Relaxed structures from a DFT study of an ordered monolayer of the carboxylic acid C9H18O2 (R-COOH → RCOO* + ½ H2, R = octyl) on bare Cu(100)

They can include metastable forms, forms that only their symmetry keeps from distorting, and reference structures, such as a clean host or a free molecule. Many lattices were held, and may come from another functional. Learned potentials proposed many of the starting structures, and made any amorphous part.

A slab (18 C, 24 Cu, 34 H and 4 O atoms), relaxed in rev-vdW-DF2 with the first 12 atoms held:
80
Lattice="2.5175 7.5525 0 -5.035 0 0 0 0 36" pbc="T T F"
Cu -3.776 1.259 1
Cu -1.259 1.259 1
Cu -1.259 3.776 1
Cu 1.259 3.776 1
Cu -1.259 6.294 1
Cu 1.259 6.294 1
Cu -2.518 0 2.78
Cu 0 0 2.78
Cu -2.518 2.518 2.78
Cu 0 2.518 2.78
Cu -2.517 5.035 2.78
Cu 0 5.035 2.78
Cu -3.794 1.264 4.635
Cu -1.244 1.257 4.635
Cu -1.235 3.776 4.636
Cu 1.239 3.784 4.648
Cu -1.279 6.292 4.633
Cu 1.273 6.283 4.644
Cu -2.535 0.029 6.383
Cu -2.506 2.49 6.385
Cu -2.525 4.977 6.445
Cu 0.013 2.543 6.511
Cu 0.015 5.101 6.468
Cu 2.494 7.529 6.49
O -2.302 4.579 8.347
O -4.986 0.112 8.449
O -0.22 5.478 8.381
O -0.012 2.381 8.482
C 0.041 1.239 9.05
C -1.269 5.022 8.951
C -1.258 4.967 10.462
C 0.067 1.198 10.56
H -1.846 0.19 10.689
H -3.162 3.98 10.661
H -0.617 4.103 10.721
H -0.715 5.856 10.829
H -4.355 0.336 10.868
H -1.943 1.948 10.907
H 0.545 2.117 10.938
H 1.796 5.721 10.874
C -2.628 4.833 11.117
C -1.341 1.055 11.159
C -2.513 4.649 12.631
C -1.265 0.866 12.675
H -1.901 3.751 12.843
H 0.605 3.684 12.904
H -0.664 7.446 12.931
H 1.862 7.52 12.892
H -0.709 1.716 13.12
H -1.949 5.497 13.069
H -3.222 1.641 13.194
H 0.573 5.427 13.17
C 1.18 4.52 13.349
C -2.614 0.734 13.376
C -2.472 0.505 14.881
C 1.326 4.286 14.853
H -3.096 3.38 15.024
H -0.583 3.309 15.133
H 0.659 7.152 15.054
H -1.863 7.081 15.164
H -1.898 1.342 15.326
H -3.135 5.121 15.3
H -0.619 5.048 15.423
H -4.415 1.269 15.453
C -3.803 0.361 15.614
C -0.006 4.14 15.585
C -3.645 0.11 17.115
C 0.147 3.888 17.086
H 0.761 2.982 17.242
H -0.517 6.755 17.269
H -1.779 2.908 17.374
H 1.981 6.688 17.416
H 0.72 4.717 17.54
H -3.067 0.939 17.565
H -0.552 0.879 17.746
H -1.799 4.649 17.71
C -1.191 3.736 17.805
C -2.463 7.517 17.841
H -1.059 3.53 18.879
H -2.325 7.314 18.915

A slab (18 C, 24 Cu, 34 H and 4 O atoms), relaxed in rev-vdW-DF2 with the first 12 atoms held:
80
Lattice="2.5175 7.5525 0 -5.035 0 0 0 0 36" pbc="T T F"
Cu -3.776 1.259 1
Cu -1.259 1.259 1
Cu -1.259 3.776 1
Cu 1.259 3.776 1
Cu -1.259 6.294 1
Cu 1.259 6.294 1
Cu -2.518 0 2.78
Cu 0 0 2.78
Cu -2.518 2.518 2.78
Cu 0 2.518 2.78
Cu -2.517 5.035 2.78
Cu 0 5.035 2.78
Cu -1.242 1.249 4.642
Cu -3.794 1.258 4.63
Cu -1.242 3.776 4.634
Cu 1.243 3.782 4.634
Cu -1.235 6.294 4.637
Cu 1.24 6.302 4.646
Cu -2.525 2.548 6.381
Cu -2.504 5.01 6.383
Cu -2.527 7.497 6.449
Cu -2.505 0.068 6.464
Cu -0.014 2.494 6.486
Cu 0.014 5.062 6.509
O -2.731 0.439 8.379
O 0.07 2.626 8.442
O -2.298 7.101 8.351
O -0.004 4.893 8.479
C 0.059 3.751 9.045
C -1.261 7.537 8.953
C -1.239 7.471 10.463
C 0.092 3.706 10.556
H -1.805 2.669 10.668
H 1.895 6.476 10.653
H -0.59 6.609 10.71
H -3.218 0.807 10.834
H -0.702 0.659 10.907
H 0.72 2.852 10.857
H -1.928 4.421 10.919
H 0.554 4.63 10.938
C 2.43 7.319 11.125
C -1.313 3.532 11.154
C -2.484 7.101 12.634
C -1.234 3.317 12.666
H -1.871 6.198 12.824
H -3.146 2.329 12.902
H -0.62 2.419 12.868
H 0.639 6.124 12.893
H -4.436 0.386 13.09
H -0.684 4.162 13.127
H -1.919 0.31 13.185
H -3.198 4.071 13.191
C -2.585 3.166 13.362
C 1.211 6.955 13.351
C -2.445 2.915 14.863
C 1.356 6.701 14.851
H -1.832 2.009 15.026
H -3.068 5.791 15.009
H -4.355 1.935 15.13
H -0.555 5.723 15.119
H -1.873 3.747 15.32
H 1.932 7.528 15.31
H 0.644 3.671 15.438
H -0.588 7.458 15.433
C -3.779 2.761 15.591
C 0.024 6.547 15.582
C -3.623 2.495 17.089
C 0.18 6.275 17.079
H -3.016 1.583 17.233
H 0.787 5.362 17.219
H -0.525 1.533 17.371
H -1.754 5.308 17.362
H -3.042 3.316 17.548
H 0.761 7.093 17.541
H -0.523 3.268 17.736
H -1.756 7.043 17.729
C 0.075 2.346 17.812
C -1.156 6.123 17.803
H 0.212 2.121 18.881
H -1.018 5.897 18.872

A slab (18 C, 24 Cu, 34 H and 4 O atoms), relaxed in rev-vdW-DF2 with the first 12 atoms held:
80
Lattice="2.5175 7.5525 0 -5.035 0 0 0 0 36" pbc="T T F"
Cu -3.776 1.259 1
Cu -1.259 1.259 1
Cu -1.259 3.776 1
Cu 1.259 3.776 1
Cu -1.259 6.294 1
Cu 1.259 6.294 1
Cu -2.518 0 2.78
Cu 0 0 2.78
Cu -2.518 2.518 2.78
Cu 0 2.518 2.78
Cu -2.517 5.035 2.78
Cu 0 5.035 2.78
Cu -1.284 3.765 4.631
Cu 1.249 3.755 4.636
Cu -1.242 6.312 4.615
Cu 1.272 6.304 4.613
Cu -3.767 1.259 4.678
Cu -1.262 1.258 4.66
Cu -0.006 5.01 6.33
Cu -4.984 0.031 6.423
Cu -2.515 5.027 6.434
Cu -2.575 2.547 6.473
Cu -0.045 2.531 6.527
Cu 0.041 7.541 6.519
O -2.534 6.369 8.053
O -2.486 2.791 8.427
O -0.302 2.19 8.465
O 0.386 7.055 8.472
C 1.464 6.496 8.826
C -1.431 2.398 9.026
H -2.887 4.968 10.11
C 1.631 5.938 10.219
H -3.429 1.181 10.535
C -1.508 2.164 10.521
H -0.305 5.051 10.534
H -0.877 1.287 10.744
H -2.681 6.6 10.737
H -3.511 2.893 10.902
H -0.998 3.015 11.012
C 0.344 5.802 11.023
H -0.216 6.751 10.982
C -2.913 1.985 11.091
H 1.192 4.478 12.524
C 0.606 5.417 12.479
C -2.857 1.676 12.588
H -4.754 0.642 12.769
H -2.237 0.774 12.753
H -1.302 4.465 12.844
H 1.247 6.189 12.95
H 0.191 2.37 13.11
H -2.322 2.496 13.109
H -1.273 6.188 13.217
C -4.213 1.474 13.262
C -0.675 5.26 13.294
C -4.085 1.185 14.758
C -0.431 4.939 14.768
H -3.452 0.289 14.905
H 0.178 4.018 14.852
H -0.937 0.153 14.998
H -2.329 3.962 15.112
H -3.534 2.017 15.241
H 0.182 5.742 15.222
H -1.018 1.883 15.334
C -0.383 0.987 15.475
H -2.335 5.688 15.467
C -1.723 4.771 15.565
C -0.228 0.702 16.97
C -1.5 4.463 17.046
H -0.89 3.547 17.138
H -2.117 7.355 17.106
H 0.378 7.242 17.236
H 0.332 1.53 17.443
H -3.427 3.5 17.375
H -0.898 5.27 17.503
H -2.182 1.422 17.617
C -1.563 0.514 17.686
C -2.806 4.296 17.819
H 1.634 5.223 17.798
H -1.424 0.283 18.754
H -2.629 4.034 18.874

A slab (18 C, 28 Cu, 34 H and 4 O atoms), relaxed in rev-vdW-DF2 with the first 14 atoms held:
84
Lattice="-7.5525 2.5175 0 -2.5175 -5.035 0 0 0 36" pbc="T T F"
Cu -3.776 -3.776 1
Cu -8.811 -1.259 1
Cu -6.294 -1.259 1
Cu -3.776 -1.259 1
Cu -1.259 -1.259 1
Cu -6.294 1.259 1
Cu -3.776 1.259 1
Cu -7.553 -2.517 2.78
Cu -5.035 -2.518 2.78
Cu -2.518 -2.518 2.78
Cu -7.553 0 2.78
Cu -5.035 0 2.78
Cu -2.518 0 2.78
Cu 0 0 2.78
Cu -3.754 -3.772 4.618
Cu -6.307 -1.256 4.6
Cu -1.248 -1.278 4.644
Cu -3.756 -1.249 4.64
Cu -3.797 1.239 4.643
Cu -8.821 -1.255 4.681
Cu -6.3 1.286 4.653
Cu -5.033 -2.519 6.318
Cu -7.539 -0.006 6.429
Cu -2.541 -5.02 6.461
Cu -7.572 -2.556 6.492
Cu -2.549 -2.491 6.523
Cu -5.015 -0.042 6.452
Cu -2.543 0.053 6.453
O -6.441 -0.175 8.167
O -1.429 -0.093 8.182
O -7.17 -2.303 8.434
O -2.156 -2.22 8.472
C -6.514 -1.287 8.822
C -1.591 -1.162 8.891
H -4.113 -0.013 9.936
H -5.081 -2.291 9.997
H -9.441 -2.382 10.136
C -5.754 -1.42 10.122
C -1.102 -1.156 10.322
H -8.094 0.421 10.47
H -5.606 0.709 10.507
H -3.364 -4.056 10.594
C -4.979 -0.195 10.599
C -0.276 0.048 10.766
H -6.491 -1.736 10.884
H -2.003 -1.26 10.957
H -5.352 -4.058 12.027
C -4.528 -0.378 12.048
H -3.918 -1.3 12.137
H -8.262 -1.268 12.233
C -7.453 2.43 12.243
H -6.863 1.503 12.388
H -6.876 -3.312 12.517
C -3.751 0.804 12.623
H -2.229 -3.012 12.694
H -5.422 -0.561 12.68
C -9.19 -1.424 12.818
H -0.822 -0.229 12.842
H -4.21 -3.069 14.121
C -3.383 0.612 14.094
H -2.779 -0.311 14.205
C -8.839 -1.61 14.294
H -7.144 -0.261 14.337
H -8.241 -2.535 14.414
H -5.741 -2.32 14.578
C -5.14 -3.243 14.697
H -4.307 0.433 14.679
H -1.124 -2.024 14.781
H -2.217 -4.3 14.87
C -8.08 -0.433 14.905
C -4.794 -3.433 16.174
H -3.104 -2.053 16.217
H -4.191 -4.354 16.29
C -7.745 -0.626 16.385
H -6.062 0.765 16.445
H -7.139 -1.543 16.503
H -5.724 -3.611 16.747
H -4.646 -1.322 16.708
C -4.041 -2.242 16.767
H -8.678 -0.807 16.949
H -7.612 1.485 16.924
C -7.003 0.567 16.986
H -3.784 -2.407 17.825
H -6.752 0.402 18.046

A slab (18 C, 28 Cu, 34 H and 4 O atoms), relaxed in rev-vdW-DF2 with the first 14 atoms held:
84
Lattice="-7.5525 2.5175 0 -2.5175 -5.035 0 0 0 36" pbc="T T F"
Cu -3.776 -3.776 1
Cu -8.811 -1.259 1
Cu -6.294 -1.259 1
Cu -3.776 -1.259 1
Cu -1.259 -1.259 1
Cu -6.294 1.259 1
Cu -3.776 1.259 1
Cu -7.553 -2.517 2.78
Cu -5.035 -2.518 2.78
Cu -2.518 -2.518 2.78
Cu -7.553 0 2.78
Cu -5.035 0 2.78
Cu -2.518 0 2.78
Cu 0 0 2.78
Cu -6.274 -3.772 4.621
Cu -8.826 -1.257 4.598
Cu -3.766 -1.278 4.645
Cu -6.276 -1.25 4.639
Cu -6.312 1.24 4.641
Cu -3.788 -3.773 4.683
Cu -1.266 -1.232 4.651
Cu -7.553 -2.518 6.325
Cu -2.504 -2.526 6.433
Cu -7.537 -0.039 6.442
Cu -5.067 -2.495 6.523
Cu -5.067 0.05 6.453
Cu -2.544 0.009 6.465
Cu -0.021 -0.038 6.489
O -1.431 -2.693 8.183
O -3.95 -0.102 8.18
O -9.674 -2.32 8.427
O -4.691 -2.224 8.473
C -9.054 -1.29 8.834
C -4.131 -1.165 8.895
H -6.692 -0.005 9.976
H -7.677 -2.289 10.082
C -8.339 -1.405 10.161
H -1.927 0.121 10.168
C -3.677 -1.147 10.336
H -3.137 -2.094 10.513
H -8.187 0.723 10.537
C -7.563 -0.181 10.636
H -3.398 0.987 10.596
C -2.843 0.05 10.784
H -9.106 -1.692 10.905
H -4.595 -1.226 10.95
C -7.119 -0.36 12.088
H -5.427 0.997 12.071
H -6.507 -1.28 12.182
H -3.296 -3.781 12.271
C -2.49 -0.078 12.269
H -1.909 -1.008 12.428
H -6.952 1.743 12.557
H -4.817 -3.003 12.716
H -8.015 -0.543 12.716
C -6.345 0.824 12.665
C -4.229 -3.933 12.848
H -3.422 -0.21 12.854
C -5.98 0.633 14.137
H -6.808 -3.048 14.164
H -5.377 -0.29 14.25
C -3.89 -4.118 14.327
H -2.203 -2.758 14.377
H -0.773 -0.005 14.451
H -8.339 -2.299 14.621
C -7.738 -3.221 14.74
H -6.906 0.455 14.72
H -3.741 -2.015 14.82
C -3.139 -2.938 14.942
H -2.307 0.743 14.895
C -4.874 1.624 16.218
H -5.703 -2.028 16.254
H -4.271 0.702 16.332
C -2.806 -3.135 16.422
H -2.186 -4.043 16.536
H -1.146 -1.716 16.496
C -6.636 -2.221 16.81
H -7.243 -1.302 16.759
H -5.804 1.446 16.791
H -3.738 -3.335 16.982
C -2.085 -1.934 17.035
H -2.71 -1.027 16.98
H -6.371 -2.389 17.866
H -1.833 -2.105 18.093

A slab (18 C, 28 Cu, 34 H and 4 O atoms), relaxed in rev-vdW-DF2 with the first 14 atoms held:
84
Lattice="-7.5525 2.5175 0 -2.5175 -5.035 0 0 0 36" pbc="T T F"
Cu -3.776 -3.776 1
Cu -8.811 -1.259 1
Cu -6.294 -1.259 1
Cu -3.776 -1.259 1
Cu -1.259 -1.259 1
Cu -6.294 1.259 1
Cu -3.776 1.259 1
Cu -7.553 -2.517 2.78
Cu -5.035 -2.518 2.78
Cu -2.518 -2.518 2.78
Cu -7.553 0 2.78
Cu -5.035 0 2.78
Cu -2.518 0 2.78
Cu 0 0 2.78
Cu -6.302 -1.267 4.629
Cu -3.782 -1.271 4.617
Cu -1.252 -1.269 4.625
Cu -6.282 1.267 4.645
Cu -6.301 -3.752 4.652
Cu -3.753 -3.762 4.651
Cu -8.834 -1.269 4.661
Cu -2.519 0.024 6.326
Cu -7.538 -0.01 6.37
Cu -5.038 0.012 6.446
Cu -5.029 -2.555 6.476
Cu -7.563 -2.527 6.488
Cu -2.48 -2.517 6.513
Cu -0.051 -0.042 6.514
O -4.864 -1.297 8.101
O -7.728 -2.331 8.434
O -2.726 -1.944 8.441
O -9.988 -2.525 8.486
C -3.747 -1.27 8.769
C -8.855 -2.316 9.035
H -3.46 0.681 9.474
C -3.681 -0.308 9.933
H -4.691 -0.215 10.366
C -8.845 -2.029 10.522
H -1.672 -0.859 10.486
H -7.402 -0.425 10.5
H -2.171 -3.916 10.741
H -6.697 -2.023 10.761
C -7.558 -1.384 11.031
C -2.629 -0.638 10.99
H -6.506 2.041 11.038
H -4.549 -3.65 11.45
H -2.928 -1.558 11.529
C -2.444 0.507 11.988
H -3.429 0.827 12.382
C -7.586 -1.153 12.54
H -6.095 0.417 12.589
H -5.441 -1.211 12.828
H -8.437 -0.493 12.802
H -0.572 -0.251 12.775
H -7.78 -2.117 13.053
C -6.293 -0.552 13.09
C -1.532 0.146 13.16
H -3.302 -2.892 13.518
H -1.993 -0.68 13.737
C -3.768 -3.714 14.097
H -4.726 -3.311 14.48
C -6.327 -0.34 14.603
H -4.834 1.226 14.686
H -9.464 -1.978 14.89
H -4.185 -0.405 14.91
H -7.179 0.319 14.861
H -6.533 -1.311 15.098
C -5.038 0.25 15.173
C -2.861 -4.073 15.275
H -2.069 -2.089 15.587
H -0.816 0.156 15.871
C -2.55 -2.886 16.187
H -3.498 -2.456 16.561
C -5.081 0.445 16.69
H -6.076 -3.031 16.802
H -5.929 1.106 16.947
H -8.238 -1.143 17.014
H -2.93 0.358 17.043
H -5.295 -0.527 17.174
C -3.784 1.024 17.254
C -1.649 -3.254 17.365
H -2.123 -4.022 17.999
H -1.432 -2.381 18
H -3.84 1.164 18.345

A slab (9 C, 16 Cu, 17 H and 2 O atoms), relaxed in rev-vdW-DF2 with the first 8 atoms held:
44
Lattice="2.5175 5.035 0 -5.035 0 0 0 0 36" pbc="T T F"
Cu -3.776 1.259 1
Cu -1.259 1.259 1
Cu -1.259 3.776 1
Cu 1.259 3.776 1
Cu -2.518 0 2.78
Cu 0 0 2.78
Cu -2.518 2.518 2.78
Cu 0 2.518 2.78
Cu -3.78 1.27 4.623
Cu -1.259 1.277 4.636
Cu 1.278 3.76 4.647
Cu -1.273 3.754 4.666
Cu 0.016 5.019 6.339
Cu -2.526 5.015 6.45
Cu -2.521 2.537 6.532
Cu -0.011 2.575 6.482
O 0.138 1.306 8.074
O -2.76 1.916 8.474
C -3.779 1.212 8.736
H 0.72 4.384 9.441
H -1.821 4.347 9.486
C -3.753 0.181 9.839
C 0.149 4.777 10.304
H -4.333 0.6 10.684
H -1.802 0.618 10.67
H -0.494 2.832 10.986
H -3.02 2.842 11.189
C 0.04 3.713 11.397
C 1.378 3.269 11.986
H -0.602 4.097 12.214
H 1.922 4.156 12.366
H 0.652 1.376 12.751
H -1.86 1.354 12.94
C -3.82 2.256 13.121
C -2.502 1.784 13.733
H 0.583 2.698 13.915
H -1.947 2.657 14.129
H -0.727 4.921 14.449
H 1.802 4.877 14.696
C -2.689 0.756 14.849
C -1.372 0.285 15.461
H -3.334 1.187 15.637
H -0.824 1.127 15.916
H 0.984 4.563 16.245

A slab (9 C, 16 Cu, 17 H and 2 O atoms), relaxed in rev-vdW-DF2 with the first 8 atoms held:
44
Lattice="5.035 0 0 0 5.035 0 0 0 36" pbc="T T F"
Cu 1.259 1.259 1
Cu 3.776 1.259 1
Cu 1.259 3.776 1
Cu 3.776 3.776 1
Cu 0 0 2.78
Cu 2.518 0 2.78
Cu 0 2.518 2.78
Cu 2.518 2.518 2.78
Cu 1.249 1.247 4.645
Cu 1.259 3.788 4.625
Cu 3.773 3.793 4.626
Cu 3.787 1.236 4.656
Cu 2.534 2.512 6.333
Cu 5.032 2.487 6.448
Cu 2.506 0.041 6.54
Cu 5.016 0.028 6.467
O 0.148 3.819 8.082
O 2.245 4.546 8.501
C 1.255 3.796 8.762
H 4.63 1.608 9.449
H 2.068 1.993 9.487
C 1.373 2.771 9.865
C 0.057 2.136 10.305
H 4.381 2.932 10.591
H 1.9 3.245 10.712
H 3.453 0.061 11.139
H 0.926 0.346 11.158
C 0.246 1.162 11.467
C 3.967 0.574 11.975
H 3.296 1.399 12.284
H 0.762 1.677 12.303
H 4.794 3.799 12.829
H 2.273 3.596 12.923
C 4.155 4.646 13.147
C 2.846 4.107 13.721
H 4.718 0.122 13.953
H 2.213 4.953 14.05
H 3.672 2.292 14.554
H 1.141 2.102 14.713
C 3.051 3.143 14.89
C 1.741 2.623 15.478
H 3.636 3.651 15.679
H 1.126 3.45 15.869
H 1.919 1.916 16.304

A slab (9 C, 16 Cu, 17 H and 2 O atoms), relaxed in rev-vdW-DF2 with the first 8 atoms held:
44
Lattice="5.035 0 0 0 5.035 0 0 0 36" pbc="T T F"
Cu 1.259 1.259 1
Cu 3.776 1.259 1
Cu 1.259 3.776 1
Cu 3.776 3.776 1
Cu 0 0 2.78
Cu 2.518 0 2.78
Cu 0 2.518 2.78
Cu 2.518 2.518 2.78
Cu 3.766 1.246 4.645
Cu 1.256 3.792 4.628
Cu 3.778 3.789 4.626
Cu 1.272 1.234 4.657
Cu 0.015 2.515 6.332
Cu 2.505 0.024 6.467
Cu 5.031 0.047 6.54
Cu 2.512 2.49 6.452
O 2.67 3.83 8.091
O 4.763 4.569 8.504
C 3.777 3.817 8.77
H 2.165 1.582 9.45
H 4.628 2.041 9.512
C 3.905 2.798 9.878
C 2.606 2.124 10.308
H 1.869 2.897 10.592
H 4.407 3.289 10.731
H 1.019 0.012 11.154
H 3.521 0.356 11.159
C 2.824 1.156 11.47
C 1.527 0.536 11.988
H 0.84 1.345 12.303
H 3.331 1.684 12.302
H 2.409 3.782 12.834
H 4.925 3.526 12.924
C 1.748 4.61 13.157
C 0.456 4.034 13.73
H 2.3 0.099 13.962
H 4.842 4.861 14.075
H 1.319 2.22 14.533
H 3.823 1.986 14.652
C 0.678 3.051 14.881
C 4.405 2.494 15.44
H 1.242 3.555 15.687
H 3.773 3.301 15.844
H 4.58 1.765 16.248
